Relaxed structures: Fm-3m Na2Se(110) on F-43m GaAs(110)

2 cells of Na2Se(110) on 3 of GaAs(110), with [001] along [1-1-2]; the film is strained by +2.7% and +2.7% in the plane and −1.6% along its normal. The learned potential PET-MAD placed the film on the substrate, for up to three pairs of terminations. DFT then relaxed up to 6 Å on each side of the interface, with the rest of the substrate held and the rest of the film rigid, and the same atoms of each slab alone.

The interface (36 As, 36 Ga, 32 Na and 16 Se atoms), relaxed in r2SCAN+rVV10:
120
Lattice="3.9949 5.6497 0 -7.9899 5.6497 0 0 0 53.76" pbc="T T F"
As -0.008 1.229 6.555
As -4.003 6.878 6.555
As -0.008 6.878 6.555
Ga -2.005 2.421 7.224
Ga -6 8.071 7.224
Ga -2.005 8.071 7.224
Ga -0.001 0.015 8.709
Ga -3.996 5.665 8.709
Ga -0.001 5.665 8.709
As -5.995 4.246 8.809
As -2 4.246 8.809
As 1.995 4.246 8.809
As -0.001 1.387 10.774
Ga -1.998 2.811 10.806
As -3.996 7.037 10.774
As -0.001 7.037 10.774
Ga -5.993 8.46 10.806
Ga -1.998 8.46 10.806
Ga 0 0 12.788
As -5.992 4.237 12.788
As -1.998 4.237 12.788
As 1.998 4.237 12.788
Ga -3.995 5.65 12.788
Ga 0 5.65 12.788
As 0 1.412 14.785
Ga -1.998 2.825 14.785
Ga 1.998 2.825 14.785
As -3.995 7.062 14.785
As 0 7.062 14.785
Ga -1.998 8.475 14.785
Ga 0 0 16.783
As -5.992 4.237 16.783
As -1.998 4.237 16.783
As 1.998 4.237 16.783
Ga -3.995 5.65 16.783
Ga 0 5.65 16.783
As 0 1.412 18.78
Ga -1.998 2.825 18.78
Ga 1.998 2.825 18.78
As -3.995 7.062 18.78
As 0 7.062 18.78
Ga -1.998 8.475 18.78
Ga 0 0 20.778
As -5.992 4.237 20.778
As -1.998 4.237 20.778
As 1.998 4.237 20.778
Ga -3.995 5.65 20.778
Ga 0 5.65 20.778
As 0 1.412 22.775
Ga -1.998 2.825 22.775
Ga 1.998 2.825 22.775
As -3.995 7.062 22.775
As 0 7.062 22.775
Ga -1.998 8.475 22.775
As 1.964 4.256 24.724
Ga -3.996 11.268 24.729
As -5.958 4.246 24.796
As -2.001 4.205 24.779
Ga -3.952 5.652 24.763
Ga -0.041 5.684 24.833
Ga -5.943 8.393 26.608
As -0.053 1.462 26.689
As -3.906 7.105 26.722
Ga -2.108 2.847 26.812
As -0.045 7.009 26.938
Ga -1.952 8.584 26.885
Ga -4.032 10.885 28.166
As 2.013 3.938 28.677
Ga 0.006 5.275 28.794
Ga -3.924 5.773 28.753
As -2.112 4.068 28.89
As -5.954 4.348 28.992
Na -6.548 7.171 30.454
Na -0.215 8.219 30.608
Se -3.751 7.263 30.826
Se 0.453 5.577 31.237
Na -4.799 10.076 31.226
Na -2.225 5.138 31.512
Na -2.408 8.918 33.139
Na -0.309 3.455 33.174
Se -7.515 6.221 33.184
Na -4.656 6.16 33.325
Se -3.501 3.509 33.38
Na 1.619 6.565 33.49
Se 0.521 4.849 35.614
Na -2.465 4.864 35.613
Na -6.46 7.688 35.613
Se -3.474 7.674 35.614
Na -0.487 7.658 35.614
Na -4.482 10.482 35.614
Se -3.474 3.437 37.958
Na -0.487 3.42 37.958
Na -4.482 6.245 37.958
Se -7.469 6.262 37.958
Na 1.53 6.276 37.957
Na -2.465 9.101 37.957
Se 0.521 4.849 40.303
Na -2.465 4.864 40.302
Na -6.46 7.688 40.302
Se -3.474 7.674 40.303
Na -0.487 7.658 40.303
Na -4.482 10.482 40.303
Se -3.474 3.437 42.647
Na -0.487 3.42 42.647
Na -4.482 6.245 42.647
Se -7.469 6.262 42.647
Na 1.53 6.276 42.646
Na -2.465 9.101 42.646
Na -2.47 4.858 44.973
Na -6.465 7.683 44.973
Na -0.483 7.661 44.972
Na -4.478 10.486 44.972
Se 0.522 4.849 45.065
Se -3.473 7.674 45.065
Na -0.586 3.276 47.247
Se -3.471 3.433 47.248
Na -4.581 6.1 47.247
Se -7.466 6.258 47.248
Na 1.628 6.411 47.252
Na -2.367 9.236 47.252

The strained slab of Fm-3m Na2Se(110) alone (32 Na and 16 Se atoms), relaxed in r2SCAN+rVV10:
48
Lattice="3.9949 5.6497 0 -7.9899 5.6497 0 0 0 30.24" pbc="T T F"
Se 0.524 4.853 7.003
Na -2.368 5.006 6.999
Na -0.587 7.52 7.003
Se -3.471 7.677 7.003
Na -6.362 7.831 6.999
Na -4.582 10.345 7.003
Se -3.473 3.444 9.186
Se -7.468 6.269 9.186
Na -0.483 3.431 9.278
Na -4.478 6.256 9.278
Na 1.527 6.278 9.277
Na -2.468 9.102 9.277
Na -2.466 4.871 11.603
Se 0.52 4.856 11.604
Na -6.461 7.696 11.603
Se -3.475 7.681 11.604
Na -0.488 7.665 11.604
Na -4.483 10.49 11.604
Se -3.475 3.444 13.948
Na -0.488 3.428 13.948
Se -7.47 6.269 13.948
Na -4.483 6.252 13.948
Na 1.529 6.283 13.947
Na -2.466 9.108 13.947
Na -2.466 4.871 16.291
Se 0.52 4.856 16.292
Na -6.461 7.696 16.291
Se -3.475 7.681 16.292
Na -0.488 7.665 16.292
Na -4.483 10.49 16.292
Se -3.475 3.444 18.636
Na -0.488 3.428 18.636
Se -7.47 6.269 18.636
Na -4.483 6.252 18.636
Na 1.529 6.283 18.635
Na -2.466 9.108 18.635
Na -2.471 4.865 20.963
Na -6.466 7.69 20.963
Na -0.484 7.668 20.961
Na -4.479 10.493 20.961
Se 0.521 4.856 21.055
Se -3.474 7.681 21.055
Na -0.587 3.283 23.236
Se -3.472 3.44 23.238
Na -4.582 6.108 23.236
Se -7.467 6.265 23.238
Na 1.627 6.418 23.241
Na -2.368 9.243 23.241
